Relaxed structures: amorphous SiO2/HfO2 with an oxide layer of 50% Eu and 50% Lu

Each slab has the added oxide between SiO2 below and HfO2 above. Learned potentials melted, quenched and relaxed it. DFT then relaxed only its middle, for up to 12 steps.

A slab (Eu4Hf24Lu4O108Si24), relaxed in r2SCAN:
164
Lattice="10.5 0 0 0 10.5 0 0 0 29" pbc="T T F"
O 3.771 7.743 5.179
O 9.585 5.311 5.283
O 9.465 2.635 5.406
O 9.933 0.17 5.457
O 1.26 6.575 5.456
O 5.697 9.625 5.46
O 1.648 9.165 5.557
O 7.476 1.032 5.82
O 9.752 8.157 5.836
Si 2.315 7.725 5.876
Si 10.224 6.617 6.021
O 6.062 6.858 5.95
Si 5.131 8.196 5.966
Si 9.016 1.282 6.174
O 4.958 1.707 6.157
Si 9.757 3.975 6.211
Si 0.182 9.459 6.173
Si 6.038 0.501 6.283
O 5.662 4.224 6.525
O 0.708 3.971 6.928
Si 4.71 3.021 7.095
O 3.136 3.356 7.123
Si 5.891 5.716 7.125
O 8.655 4.036 7.4
O 2.402 7.455 7.486
O 4.741 8.423 7.537
O 9.818 6.382 7.592
O 0.458 9.829 7.749
O 6.136 0.165 7.843
O 9.345 1.273 7.794
Si 1.774 3.389 7.993
O 4.539 5.926 8.016
O 7.151 5.95 8.114
Si 8.667 5.42 8.233
Si 3.788 7.325 8.293
O 1.317 1.88 8.424
Si 0.189 0.711 8.583
O 5.104 2.772 8.639
O 1.566 4.365 9.265
Si 6.088 10.278 9.448
O 9.355 5.107 9.687
O 3.357 7.213 9.848
O 7.624 9.941 9.905
O 5.152 9.13 10.061
O 0.031 0.509 10.167
Si 5.377 2.65 10.203
Si 0.367 4.848 10.257
O 5.673 1.082 10.387
O 1.383 8.806 10.447
O 6.631 3.499 10.87
O 0.97 6.25 10.881
Si 2.111 7.431 10.868
O 4.039 3.172 10.986
Si 0.371 9.79 11.226
O 9.462 9.031 11.512
Si 8.079 9.9 11.471
O 0.269 3.903 11.553
O 8.284 0.881 12.105
Eu 4.948 8.265 12.091
O 2.763 7.434 12.323
Si 6.662 3.771 12.489
O 6.949 9.269 12.467
O 0.974 10.46 12.54
Si 3.88 3.116 12.616
Eu 10.076 2.137 12.785
O 6.094 5.298 12.759
O 2.796 2.072 13.061
O 5.453 2.705 13.054
O 3.659 4.664 13.229
Eu 1.026 5.459 13.288
O 7.936 3.384 13.363
O 4.588 9.854 13.687
Eu 6.59 0.652 13.86
Lu 2.544 0.19 14.042
Si 4.951 5.494 13.964
O 0.047 7.107 14.292
O 4.885 7.084 14.266
O 10.419 3.791 14.392
O 8.711 1.155 14.706
O 0.873 1.271 14.745
O 2.579 8.608 15.093
O 5.503 4.647 15.215
O 1.954 5.549 15.335
Si 10.064 0.931 15.577
Hf 4.549 8.859 15.62
O 3.428 3.017 15.74
Lu 8.264 3.281 15.65
Hf 1.269 7.314 15.718
O 6.216 2.363 15.901
Lu 1.377 3.423 15.945
O 6.208 10.08 15.941
O 3.54 0.064 16.201
Si 4.895 3.395 16.269
O 9.926 2.252 16.544
O 10.15 10.173 16.547
O 8.167 4.645 17.395
O 4.832 7.703 17.367
Hf 6.298 0.809 17.593
O 4.988 4.438 17.553
O 0.71 4.447 17.661
O 0.668 7.231 17.657
O 7.941 2.036 17.807
O 4.653 2.105 17.784
Lu 6.365 6.035 17.932
O 8.228 7.174 17.871
Hf 3.082 0.76 18.043
O 1.323 1.746 17.96
Hf 9.763 5.733 18.202
Hf 9.604 0.744 18.256
O 7.788 10.139 18.449
O 2.538 9.471 18.744
O 4.955 10.236 18.7
Hf 1.186 3.313 19.348
Hf 4.439 8.411 19.26
O 10.093 9.589 19.316
Hf 4.61 3.433 19.404
Hf 7.939 3.356 19.416
O 2.852 4.334 19.438
Hf 1.128 8.232 19.373
Hf 8.262 8.451 19.365
O 6.418 4.65 19.586
O 9.721 4.442 19.682
O 6.31 7.531 19.691
O 9.815 1.933 19.827
O 6.356 2.021 19.832
O 2.999 1.846 19.862
O 9.862 7.093 19.864
O 2.867 7.243 19.87
O 1.106 3.116 21.475
O 4.612 3.115 21.469
O 8.11 3.116 21.472
O 1.111 8.366 21.485
O 4.613 8.367 21.485
O 8.114 8.37 21.486
O 1.11 0.589 21.672
O 4.611 0.588 21.672
O 8.111 0.588 21.68
O 1.112 5.841 21.673
O 4.612 5.841 21.668
O 8.111 5.843 21.674
Hf 2.861 1.705 21.955
Hf 6.36 1.704 21.957
Hf 9.86 1.706 21.961
Hf 2.862 6.958 21.966
Hf 6.361 6.958 21.965
Hf 9.862 6.959 21.967
Hf 1.11 4.369 23.059
Hf 4.611 4.368 23.054
Hf 8.109 4.368 23.057
Hf 1.111 9.623 23.068
Hf 4.61 9.622 23.069
Hf 8.111 9.62 23.072
O 2.862 3.076 23.424
O 6.359 3.074 23.426
O 9.857 3.076 23.432
O 2.861 8.329 23.439
O 6.362 8.326 23.441
O 9.864 8.328 23.442
O 2.86 0.272 23.49
O 6.357 0.269 23.493
O 9.862 0.271 23.494
O 2.862 5.516 23.487
O 6.358 5.515 23.486
O 9.86 5.516 23.487

A slab (Eu4Hf24Lu4O108Si24), relaxed in r2SCAN:
164
Lattice="10.5 0 0 0 10.5 0 0 0 29" pbc="T T F"
O 0.125 0.099 5.113
O 0.422 7.996 5.171
O 2.744 9.601 5.32
O 8.546 9.056 5.417
O 8.246 1.367 5.538
Si 1.164 9.407 5.579
O 7.656 3.997 5.722
O 8.871 6.288 5.681
Si 9.131 0.048 5.82
Si 9.46 7.758 5.901
O 4.395 0.877 6.27
O 6.388 6.367 6.257
O 4.925 8.612 6.335
Si 7.792 2.586 6.527
Si 7.702 5.45 6.456
Si 3.871 9.848 6.505
O 3.899 6.18 6.978
Si 5.206 7.167 7.018
O 3.931 3.467 7.081
O 6.352 2.299 7.181
O 1.158 9.436 7.191
Si 4.771 2.083 7.313
O 9.299 10.493 7.45
O 9.624 7.905 7.536
O 8.867 2.793 7.739
Si 3.706 4.853 7.913
Si 10.282 9.322 7.997
O 7.91 5.144 8.062
O 3.472 9.816 8.093
O 2.251 5.004 8.612
O 5.641 7.363 8.583
O 4.45 1.598 8.826
Si 8.786 3.986 8.85
O 4.942 4.639 9.03
Si 3.528 0.374 9.276
O 10.227 4.502 9.317
O 1.997 0.638 9.647
O 0.001 9.373 9.579
Si 1.268 4.535 9.866
O 7.599 3.778 9.978
Si 6.08 4.43 10.217
Si 5.552 7.379 10.21
Si 1.007 10.2 10.53
O 4.255 10.275 10.535
O 1.474 3.088 10.577
O 3.964 7.479 10.653
O 6.21 5.987 10.763
O 1.524 5.636 11.031
O 6.237 8.708 10.957
O 5.503 3.357 11.296
O 0.179 0.775 11.383
O 1.878 9.12 11.375
Si 5.328 9.901 11.655
Si 0.752 2.255 11.816
Si 3.18 8.29 11.831
O 9.89 3.108 12.133
O 5.923 0.784 12.212
Si 5.817 2.406 12.593
Si 1.536 5.936 12.624
O 4.303 9.128 12.698
O 2.631 7.184 12.909
O 1.76 2.006 13.02
O 0.075 6.553 12.951
O 7.339 2.722 13.122
Si 8.833 3.337 13.335
O 8.562 4.932 13.519
O 2.135 4.843 13.618
O 4.697 2.815 13.694
Si 9.428 6.194 14.048
Lu 2.695 3.011 14.501
O 8.483 7.427 14.475
O 9.432 2.741 14.706
Lu 3.673 6.779 14.957
O 6.154 1.075 15.179
O 5.341 5.595 15.166
O 10.242 5.847 15.427
O 4.936 8.353 15.546
O 10.325 10.109 15.462
Eu 8.224 0.728 15.624
Eu 5.84 3.462 15.839
Lu 6.69 7.2 15.801
O 1.418 1.758 16.203
Eu 4.651 10.477 16.227
Si 1.072 0.171 16.315
Eu 9.903 8 16.334
O 2.331 9.629 16.268
O 3.852 2.45 16.365
O 2.527 5.922 16.363
Lu 9.531 4.092 16.458
O 7.802 9.101 16.504
O 7.831 5.507 16.626
O 7.835 2.606 16.702
O 0.939 4.043 17.852
O 0.653 10.442 17.91
Hf 2.463 2.465 18.031
O 6.117 0.475 18.09
O 6.324 7.423 18.122
O 0.946 7.569 18.082
O 6.238 3.964 18.245
O 3.376 0.481 18.272
O 8.657 0.537 18.283
O 3.5 4.149 18.309
Hf 2.279 5.831 18.277
O 8.851 7.523 18.312
O 3.514 7.584 18.314
O 8.851 4.004 18.529
Hf 7.471 9.245 18.55
Hf 7.511 5.722 18.634
Hf 2.25 9.18 18.569
Hf 7.504 2.263 18.692
O 0.862 2.109 19.515
Hf 10.144 0.442 19.726
Hf 4.822 0.533 19.768
Hf 10.373 3.897 19.788
Hf 4.857 4.026 19.798
O 0.811 5.706 19.841
Hf 4.905 7.471 19.767
Hf 10.205 7.455 19.82
O 5.992 9.245 19.934
O 6.03 5.752 20.032
O 6.033 2.211 20.06
O 3.524 2.298 20.096
O 0.832 9.239 20.058
O 3.528 5.803 20.2
O 3.512 9.293 20.226
O 8.772 9.27 20.191
O 8.88 2.199 20.255
O 8.784 5.861 20.263
O 4.684 0.515 21.863
O 9.936 0.517 21.875
O 4.684 4.022 21.868
O 9.935 4.019 21.876
O 4.683 7.515 21.865
O 9.936 7.514 21.875
O 2.157 0.515 22.061
O 7.408 0.516 22.065
O 2.154 4.019 22.055
O 7.409 4.017 22.065
O 2.154 7.513 22.061
O 7.408 7.517 22.067
Hf 3.273 2.268 22.343
Hf 3.274 5.767 22.348
Hf 3.272 9.264 22.345
Hf 8.526 2.266 22.355
Hf 8.526 5.769 22.359
Hf 8.524 9.267 22.357
Hf 5.934 0.515 23.45
Hf 0.691 0.515 23.456
Hf 0.692 4.016 23.457
Hf 5.938 4.017 23.453
Hf 0.689 7.514 23.459
Hf 5.933 7.516 23.453
O 4.641 2.268 23.817
O 9.896 2.267 23.83
O 4.64 5.775 23.826
O 9.893 5.772 23.836
O 4.641 9.268 23.818
O 9.897 9.268 23.828
O 1.838 2.269 23.872
O 7.082 2.266 23.877
O 1.838 5.762 23.879
O 7.082 5.765 23.881
O 1.839 9.263 23.878
O 7.083 9.267 23.881

A slab (Eu4Hf24Lu4O108Si24), relaxed in r2SCAN:
164
Lattice="10.5 0 0 0 10.5 0 0 0 29" pbc="T T F"
O 7.008 1.477 5.396
O 7.602 4.289 5.429
O 7.91 9.407 5.481
O 3.692 1.853 5.596
O 3.615 4.779 5.697
O 8.846 6.849 5.654
O 2.352 7.379 5.772
O 5.194 10.15 5.8
O 0.074 8.82 6.005
Si 6.789 10.482 6.04
O 2.514 9.981 6.098
Si 7.038 2.917 6.166
Si 9.007 8.393 6.207
Si 7.943 5.652 6.301
Si 3.836 0.393 6.35
Si 3.943 3.288 6.351
Si 2.973 6.073 6.519
Si 1.629 8.667 6.493
O 6.534 6.389 6.614
O 5.534 3.272 6.707
O 8.116 2.613 7.332
O 1.665 5.462 7.27
O 4.109 6.675 7.525
O 2.869 3.189 7.58
O 8.678 5.124 7.665
O 6.96 10.434 7.661
O 8.649 8.45 7.806
O 0.127 3.354 7.884
Si 5.672 6.67 7.945
O 3.984 0.674 7.956
Si 1.584 4.051 8.049
O 1.655 8.47 8.119
Si 9.042 3.619 8.18
O 6.181 8.06 8.641
Si 7.398 9.168 8.582
O 5.913 5.393 8.913
Si 3.856 0.253 9.548
O 1.769 4.209 9.639
O 8.695 3.475 9.73
Si 1.521 8.711 9.688
O 2.313 10.167 9.911
O 7.661 9.796 10.04
O 4.877 9.624 10.11
O 10.485 8.866 10.221
O 4.065 1.606 10.439
Si 5.427 5.585 10.463
O 1.987 7.397 10.522
O 4.433 4.325 10.641
O 4.665 7.015 10.57
Si 9.1 2.942 11.197
Si 1.395 3.869 11.158
O 8.848 6.799 11.174
O 0.215 2.775 11.276
Si 4.75 8.481 11.343
O 8.589 1.437 11.396
Si 4.175 2.926 11.403
O 6.614 5.494 11.538
Si 9.706 8.146 11.474
Si 7.832 10.49 11.527
O 0.984 5.27 11.822
O 2.609 3.091 11.92
Si 1.681 6.733 11.999
O 3.442 9.095 12.083
O 8.879 9.354 12.149
O 8.687 4.153 12.205
Si 8.09 5.7 12.181
O 6.644 0.218 12.536
Eu 1.98 0.328 12.629
O 0.377 7.674 12.563
O 5.708 8.131 12.616
O 5.099 2.898 12.691
O 2.916 6.552 12.972
O 8.151 6.254 13.691
O 3.4 1.062 14.001
O 0.737 1.311 14.143
Lu 5.639 1.368 14.133
Lu 3.81 8.352 14.096
Eu 3.978 4.75 14.229
O 1.863 9.123 14.161
Lu 7.064 8.224 14.363
O 8.878 9.228 14.729
O 7.588 2.368 14.789
Hf 0.203 8.43 14.944
O 5.449 9.719 14.917
O 2.201 3.801 14.972
O 6.028 5.392 15.018
Eu 9.313 1.026 15.271
Lu 7.776 4.373 15.346
Hf 2.233 1.986 15.408
O 4.022 6.72 15.369
O 4.676 2.775 15.577
O 0.333 6.741 15.891
O 0.44 9.898 16.229
O 6.684 7.782 16.439
O 0.192 2.417 16.545
Hf 5.39 6.236 16.797
O 3.262 1.225 17.199
O 6.522 4.279 17.189
O 8.965 4.807 17.194
Eu 5.366 9.616 17.155
O 8.851 0.702 17.498
O 6.162 1.161 17.491
Hf 5.068 2.849 17.523
O 3.973 4.684 17.514
O 4.181 7.82 17.603
Hf 10.392 6.134 17.709
O 9.501 8.03 17.835
Si 0.062 2.711 18.139
Hf 10.356 9.927 18.1
O 0.906 4.102 18.405
O 1.657 6.495 18.627
O 0.804 1.379 18.78
O 6.703 6.33 18.766
O 1.661 9.499 18.814
Hf 7.725 4.53 18.89
O 6.784 9.552 18.903
Hf 7.56 0.994 18.991
Hf 2.737 0.826 19.065
Hf 2.768 4.718 19.055
Hf 7.9 7.913 19.097
Hf 2.985 7.967 19.104
O 9.226 2.824 19.157
O 6.628 2.843 19.277
O 3.685 2.746 19.383
O 9.201 6.13 19.535
O 4.032 9.82 19.529
O 3.941 6.229 19.682
O 9.134 9.791 19.679
O 2.752 1.001 21.195
O 8.001 0.984 21.195
O 2.752 4.495 21.188
O 8.002 4.484 21.189
O 2.751 8.003 21.192
O 8.001 7.987 21.193
O 0.031 0.994 21.39
O 5.281 0.992 21.388
O 0.031 4.492 21.39
O 5.281 4.492 21.384
O 0.029 7.997 21.392
O 5.281 7.995 21.386
Hf 4.165 2.742 21.674
Hf 9.417 2.741 21.676
Hf 4.169 6.244 21.67
Hf 9.419 6.241 21.675
Hf 4.164 9.744 21.677
Hf 9.415 9.744 21.679
Hf 1.501 0.997 22.782
Hf 6.75 0.987 22.779
Hf 1.506 4.494 22.777
Hf 6.754 4.487 22.774
Hf 1.503 7.997 22.779
Hf 6.752 7.987 22.777
O 8.046 2.735 23.147
O 2.802 6.247 23.143
O 8.051 6.231 23.148
O 0.356 2.746 23.206
O 2.799 2.75 23.15
O 5.605 2.74 23.201
O 0.361 6.246 23.201
O 5.608 6.24 23.198
O 0.354 9.749 23.208
O 2.797 9.748 23.152
O 5.604 9.74 23.205
O 8.046 9.732 23.153

A slab (Eu4Hf24Lu4O108Si24), relaxed in r2SCAN:
164
Lattice="10.5 0 0 0 10.5 0 0 0 29" pbc="T T F"
O 0.666 5.363 5.103
O 9.705 2.914 5.185
O 4.953 0.424 5.544
O 2.442 7.147 5.473
O 10.183 0.298 5.612
O 7.594 1.298 5.623
O 0.193 8.203 5.71
O 2.316 9.972 5.71
Si 10.303 4.247 5.919
Si 0.956 6.766 5.927
Si 9.18 1.547 5.962
O 4.221 5.457 5.952
O 5.508 2.968 6.079
Si 6.073 1.426 6.226
O 6.653 5.391 6.217
O 4.506 8.368 6.172
Si 0.749 9.684 6.175
Si 3.874 9.891 6.247
O 9.153 5.271 6.378
Si 3.725 6.947 6.409
Si 5.353 4.503 6.596
O 0.578 3.699 7.24
Si 7.882 5.614 7.222
O 0.909 6.389 7.526
O 9.308 1.839 7.56
O 6.154 0.969 7.792
O 0.769 9.697 7.809
O 3.804 10.355 7.811
O 7.91 7.113 7.873
O 3.369 6.848 8.005
O 5.13 4.514 8.217
Si 10.492 2.656 8.336
O 7.689 4.542 8.443
O 1.204 1.643 8.713
Si 2.011 6.292 8.711
Si 4.909 0.551 8.761
O 2.249 4.455 9.016
O 4.068 2.304 9.082
Si 8.053 8.124 9.105
O 6.931 9.246 9.123
O 9.619 8.47 9.323
Si 0.279 9.617 9.362
Si 2.393 2.849 9.502
O 9.619 3.23 9.592
Si 5.173 3.583 9.56
Si 8.103 3.804 9.802
O 6.666 2.987 9.97
O 1.541 6.673 10.173
O 1.63 9.209 10.197
O 4.901 0.097 10.252
O 10.102 0.293 10.268
O 7.533 7.253 10.404
O 4.499 4.33 10.773
Eu 5.634 8.673 10.894
O 8.347 4.849 11.025
O 2.199 2.604 11.056
Si 1.967 7.943 11.149
O 3.578 7.674 11.371
Si 7.665 6.175 11.628
Si 9.816 0.459 11.869
O 8.996 1.855 12.087
O 6.167 6.153 12.131
Lu 4.19 5.73 12.248
O 8.939 9.651 12.303
O 1.119 7.87 12.496
O 8.663 7.006 12.651
O 0.618 0.543 12.826
O 6.51 8.739 12.929
Lu 1.744 2.355 13.06
Si 8.117 8.549 13.117
Si 9.032 2.926 13.338
O 10.473 3.697 13.322
O 7.655 3.842 13.37
O 2.546 5.057 13.543
Lu 0.456 6.011 13.541
O 4.425 6.729 14.302
O 2.669 1.124 14.444
O 5.849 2.035 14.482
Si 7.105 2.974 14.726
O 8.198 8.58 14.706
Eu 1.605 9.493 14.665
O 8.608 2.185 14.755
Si 3.047 6.039 14.864
O 1.85 7.124 14.888
Lu 5.928 8.114 15.146
O 9.834 6.221 15.167
Eu 4.419 1.114 15.845
O 6.862 3.967 15.958
O 3.274 5.102 16.117
O 3.338 9.473 16.085
Hf 9.083 7.607 16.224
O 10.474 9.253 16.247
O 6.161 9.848 16.262
O 7.082 6.863 16.358
O 4.092 2.652 17.422
Hf 7.108 5.141 17.496
O 9.062 6.192 17.785
O 1.302 3.193 17.953
Hf 3.202 4.415 17.968
O 1.486 5.662 18.035
O 5.027 7.995 17.999
O 8.591 8.778 18.047
O 8.561 3.657 18.079
O 1.539 8.236 18.085
Hf 3.33 9.229 18.088
O 5.199 5.091 18.19
Hf 6.547 9.613 18.191
Hf 0.089 9.681 18.274
O 4.753 0.072 18.511
Hf 10.342 4.644 18.459
O 1.938 0.252 18.555
O 7.201 0.904 18.769
O 10.05 0.928 19.096
Eu 5.116 2.085 19.351
Hf 1.405 1.977 19.482
Hf 8.463 2.23 19.517
O 7.059 6.046 19.451
Hf 5.123 6.768 19.583
Hf 1.647 6.949 19.619
Hf 8.621 7.288 19.586
O 3.337 5.804 19.66
O 3.124 3.068 19.945
O 10.285 5.994 19.956
O 3.307 8.357 20.015
O 6.798 8.511 19.999
O 10.327 8.588 19.998
O 6.844 3.246 20.1
O 10.305 3.283 20.053
O 1.535 2.045 21.678
O 5.038 2.042 21.673
O 8.536 2.046 21.672
O 1.543 7.295 21.66
O 5.038 7.294 21.67
O 8.537 7.296 21.663
O 1.543 4.57 21.862
O 5.04 4.57 21.863
O 8.541 4.573 21.861
O 1.541 9.825 21.856
O 5.042 9.821 21.869
O 8.539 9.823 21.864
Hf 3.29 8.707 22.148
Hf 10.29 8.711 22.142
Hf 3.291 3.454 22.156
Hf 6.791 3.456 22.152
Hf 10.289 3.458 22.157
Hf 6.791 8.708 22.154
Hf 1.543 6.047 23.246
Hf 8.542 6.046 23.248
Hf 1.54 0.79 23.258
Hf 5.041 0.793 23.258
Hf 8.54 0.795 23.256
Hf 5.042 6.041 23.253
O 3.29 2.087 23.632
O 6.788 2.087 23.627
O 10.284 2.09 23.634
O 3.285 7.339 23.623
O 6.794 7.336 23.626
O 10.292 7.341 23.613
O 3.293 4.896 23.678
O 6.792 4.895 23.677
O 10.292 4.901 23.676
O 3.287 10.144 23.677
O 6.793 10.145 23.684
O 10.293 10.146 23.674

A slab (Eu4Hf24Lu4O108Si24), relaxed in r2SCAN:
164
Lattice="10.5 0 0 0 10.5 0 0 0 30" pbc="T T F"
O 9.567 7.525 5.474
O 6.724 8.22 5.453
O 1.742 6.793 5.93
O 4.538 7.1 5.974
Si 8.147 7.855 6.242
Si 5.357 8.448 6.391
Si 0.199 6.823 6.453
O 7.968 3.675 6.623
O 10.166 5.298 6.702
Si 3.17 6.574 6.702
O 4.016 9.436 6.734
O 6.979 1.038 6.915
O 5.403 3.307 6.903
O 3.407 5.007 6.954
O 8.493 9.266 7.024
O 7.877 6.436 7.087
Si 6.842 2.643 7.251
Si 8.683 5.002 7.308
O 6.141 8.973 7.748
Si 7.304 10.127 7.736
Si 4.506 4.257 7.87
O 0.11 7.643 7.855
O 3.148 7.397 8.107
Si 3.329 9.028 8.182
O 1.824 9.548 8.431
O 5.345 5.358 8.783
O 6.963 2.756 8.861
O 3.683 3.305 8.881
O 8.854 4.557 8.882
Si 0.592 8.653 9.018
O 7.638 0.006 9.263
O 9.391 1.949 9.508
O 4.172 9.455 9.498
O 10.077 9.801 9.502
Si 8.357 3.188 9.624
Si 9.034 0.425 9.988
O 0.795 7.504 10.199
Si 3.085 3.891 10.348
O 1.734 4.879 10.257
Si 5.445 5.765 10.335
O 5.117 7.304 10.593
Si 4.443 8.726 10.903
O 4.299 4.821 11.038
Si 0.781 6.055 10.966
O 6.888 5.691 11.07
O 8.183 3.534 11.188
O 2.854 2.605 11.263
O 9.74 5.637 11.335
O 8.829 0.518 11.549
O 2.995 8.423 11.542
Si 8.27 5.045 11.799
O 5.378 9.501 11.952
O 1.522 6.333 12.412
O 1.887 0.591 12.616
Si 2.946 1.851 12.724
Si 2.486 7.579 12.809
O 4.488 1.268 12.912
Si 5.513 0.028 13.228
Si 8.705 0.724 13.158
O 7.887 5.272 13.338
O 7.104 0.321 13.393
O 3.789 6.904 13.559
O 9.969 10.221 13.62
Lu 5.923 6.007 13.677
O 1.664 8.643 13.728
O 8.921 2.166 13.81
Si 1.103 10.228 13.768
O 2.537 2.915 13.852
O 5.097 4.366 14.629
O 5.045 9.807 14.624
Eu 2.834 4.733 14.981
O 1.594 0.234 15.188
O 5.856 6.965 15.467
Lu 4.009 8.039 15.526
O 8.964 8.069 15.752
O 5.875 2.125 15.949
Eu 8.386 2.657 15.864
O 2.333 6.751 15.853
O 8.333 0.472 15.978
Si 5.39 3.67 16.119
Si 8.673 9.497 16.507
Lu 5.603 0.145 16.602
Lu 0.49 7.399 16.598
O 3.917 3.937 16.8
O 6.745 4.346 16.785
O 10.402 2.938 16.867
O 9.912 5.664 16.955
Eu 7.664 6.615 16.952
O 3.755 9.497 17.019
Eu 1.081 1.063 17.059
O 7.151 9.156 17.178
O 10.176 9.585 17.245
O 2.348 2.224 18.481
Hf 10.133 4.187 18.476
O 8.422 2.818 18.613
O 1.153 7.673 18.586
O 5.315 0.074 18.791
O 5.201 2.735 18.842
O 1.604 4.906 18.804
O 8.325 5.332 18.833
O 8.632 7.924 18.841
O 5.136 5.274 18.912
O 5.25 8.039 18.874
Hf 3.449 3.879 19.048
Hf 3.564 9.284 19.039
O 1.621 10.279 18.965
O 8.625 10.477 19.123
Hf 6.795 3.958 19.226
Hf 6.938 9.192 19.352
Hf 10.342 9.181 19.364
O 0.059 2.496 19.943
Hf 1.765 1.392 20.327
Hf 8.768 1.532 20.328
Hf 1.537 6.443 20.259
O 3.216 7.722 20.282
Hf 5.192 1.417 20.412
Hf 5.057 6.626 20.371
Hf 8.625 6.586 20.441
O 3.505 0.011 20.725
O 6.958 2.511 20.662
O 3.416 2.59 20.69
O 10.275 5.223 20.652
O 6.893 7.719 20.716
O 3.33 5.256 20.767
O 10.37 7.756 20.766
O 10.44 0.104 20.877
O 6.846 5.212 20.868
O 6.756 10.48 20.892
O 1.622 1.156 22.486
O 5.134 1.157 22.483
O 8.627 1.163 22.483
O 1.63 6.405 22.478
O 5.125 6.408 22.48
O 8.626 6.411 22.477
O 1.628 3.876 22.674
O 5.127 3.878 22.67
O 8.627 3.883 22.678
O 1.625 9.128 22.675
O 5.126 9.13 22.679
O 8.626 9.133 22.674
Hf 3.377 4.994 22.961
Hf 6.876 4.997 22.96
Hf 10.378 4.995 22.961
Hf 3.376 10.242 22.966
Hf 6.876 10.248 22.968
Hf 10.376 10.248 22.967
Hf 1.626 2.409 24.069
Hf 5.128 2.411 24.065
Hf 8.626 2.41 24.069
Hf 1.625 7.656 24.064
Hf 5.125 7.657 24.067
Hf 8.625 7.661 24.062
O 3.378 1.114 24.435
O 6.88 1.116 24.443
O 10.374 1.115 24.444
O 3.377 6.362 24.436
O 6.875 6.365 24.435
O 10.378 6.364 24.432
O 3.377 3.556 24.491
O 6.874 3.559 24.489
O 10.377 3.558 24.492
O 3.373 8.804 24.494
O 6.876 8.806 24.492
O 10.374 8.806 24.491

A slab (Eu4Hf24Lu4O108Si24), relaxed in r2SCAN:
164
Lattice="10.5 0 0 0 10.5 0 0 0 29" pbc="T T F"
O 8.241 4.316 5.146
O 5.349 4.508 5.278
O 0.232 5.026 5.265
O 10.277 2.437 5.667
O 2.716 5.594 5.679
O 0.695 7.567 5.735
Si 9.689 3.949 5.851
O 0.072 10.287 5.913
Si 6.854 4.629 5.96
O 8.18 1.117 6.107
Si 1.188 6.043 6.082
O 2.595 9.152 6.094
Si 3.985 4.705 6.204
O 5.634 1.477 6.327
O 3.477 3.138 6.442
Si 0.996 9.025 6.402
Si 9.772 1.103 6.465
O 6.851 6.189 6.47
O 5.046 8.304 6.907
Si 7.044 1.832 7.022
Si 4.295 1.884 7.139
O 6.988 3.467 7.112
Si 3.743 9.258 7.243
Si 5.669 6.847 7.409
O 3.729 0.395 7.457
O 9.613 4.097 7.478
O 4.532 5.652 7.454
O 0.929 5.877 7.693
O 0.747 9.041 8.012
O 9.845 1.242 8.117
O 7.288 1.22 8.518
O 4.702 2.615 8.524
Si 10.188 5.199 8.517
O 3.22 8.6 8.636
O 8.946 6.193 8.801
O 6.398 7.083 8.834
Si 8.743 0.918 9.233
Si 0.298 9.318 9.517
O 9.305 9.942 9.713
O 2.616 3.407 9.802
Si 7.637 6.538 9.785
O 0.19 4.453 9.872
Si 4.163 2.995 10.019
Si 3.019 9.314 10.071
O 1.604 10.161 10.093
O 0.358 7.879 10.277
O 4.415 10.045 10.273
O 7.362 5.027 10.361
O 8.819 1.879 10.539
Si 1.622 4.369 10.626
O 2.153 5.896 10.64
O 4.95 4.243 10.685
O 6.638 0.633 11.07
O 7.626 7.475 11.1
O 4.293 1.863 11.19
Si 1.516 7.255 11.211
O 2.827 8.242 11.293
Si 5.059 0.456 11.433
Si 6.345 4.481 11.465
Si 7.681 1.696 11.676
O 6.971 3.09 12.059
O 1.572 3.851 12.153
O 6.126 5.511 12.729
O 0.981 7.143 12.711
O 5.09 10.132 12.797
Lu 6.607 8.21 12.874
O 8.37 1.079 13.002
O 8.823 8.864 13.284
Si 1.704 4.272 13.735
Lu 9.649 6.771 13.84
O 8.303 4.835 13.995
O 4.77 7.947 13.982
Si 8.452 10.254 14.038
O 0.29 4.971 14.108
O 2.962 5.239 14.136
Lu 2.727 7.558 14.06
Si 6.833 5.428 14.248
Eu 9.503 2.992 14.409
O 1.635 2.878 14.578
O 7.283 6.977 14.62
O 7.004 9.795 14.698
O 2.679 9.543 14.832
O 4.702 1.316 14.917
Hf 4.69 9.889 14.908
O 9.587 0.369 15.025
O 7.57 2.429 15.336
O 5.763 4.728 15.261
O 0.307 7.643 15.329
Lu 0.755 9.697 15.869
Hf 5.733 2.521 16.085
Hf 3.861 5.232 16.098
O 2.913 7.076 16.123
O 10.184 2.908 16.515
O 3.831 3.305 16.549
Hf 1.685 2.856 16.639
Eu 7.34 8.29 16.79
O 5.041 8.91 16.846
O 1.857 4.858 16.891
O 1.464 0.845 16.972
O 6.156 0.748 17.089
Hf 0.951 6.713 17.099
Eu 8.524 1.518 17.155
O 9.11 9.704 17.399
O 9.664 6.22 17.567
O 1.478 8.688 17.602
O 4.65 6.133 17.685
O 6.663 3.098 17.859
Hf 3.45 7.994 18.043
O 7.25 6.717 18.322
O 2.05 2.581 18.732
O 3.452 10.016 18.692
Hf 5.464 10.331 18.666
O 2.165 6.584 18.793
Hf 1.793 0.639 18.882
O 7.035 9.209 18.937
O 7.981 1.233 19.35
Hf 8.907 6.035 19.4
Hf 5.702 6.081 19.389
Hf 8.89 9.768 19.429
O 0.005 0.549 19.696
O 4.738 7.868 19.744
Hf 6.798 2.783 19.784
Eu 2.18 4.604 19.791
O 5.249 1.335 19.926
O 7.306 4.763 19.921
O 9.61 7.947 19.926
O 4.617 4.49 19.977
O 10.291 4.701 19.962
O 3.315 2.807 21.579
O 8.564 2.8 21.58
O 3.314 6.302 21.579
O 8.563 6.304 21.579
O 3.313 9.8 21.578
O 8.563 9.803 21.58
O 0.594 2.801 21.775
O 5.843 2.802 21.777
O 0.592 6.297 21.776
O 5.842 6.303 21.774
O 0.59 9.8 21.776
O 5.843 9.803 21.776
Hf 4.731 1.051 22.06
Hf 9.979 1.052 22.062
Hf 9.979 4.549 22.062
Hf 4.729 4.553 22.062
Hf 9.978 8.049 22.061
Hf 4.729 8.053 22.061
Hf 2.067 2.801 23.165
Hf 7.316 2.801 23.166
Hf 2.066 6.299 23.165
Hf 7.315 6.302 23.164
Hf 2.065 9.8 23.163
Hf 7.317 9.802 23.166
O 3.363 1.053 23.531
O 8.613 1.055 23.537
O 3.363 4.554 23.538
O 8.61 4.552 23.534
O 3.364 8.051 23.536
O 8.614 8.052 23.538
O 0.922 1.051 23.588
O 6.171 1.051 23.591
O 0.92 4.55 23.592
O 6.169 4.553 23.589
O 0.922 8.049 23.586
O 6.172 8.054 23.588
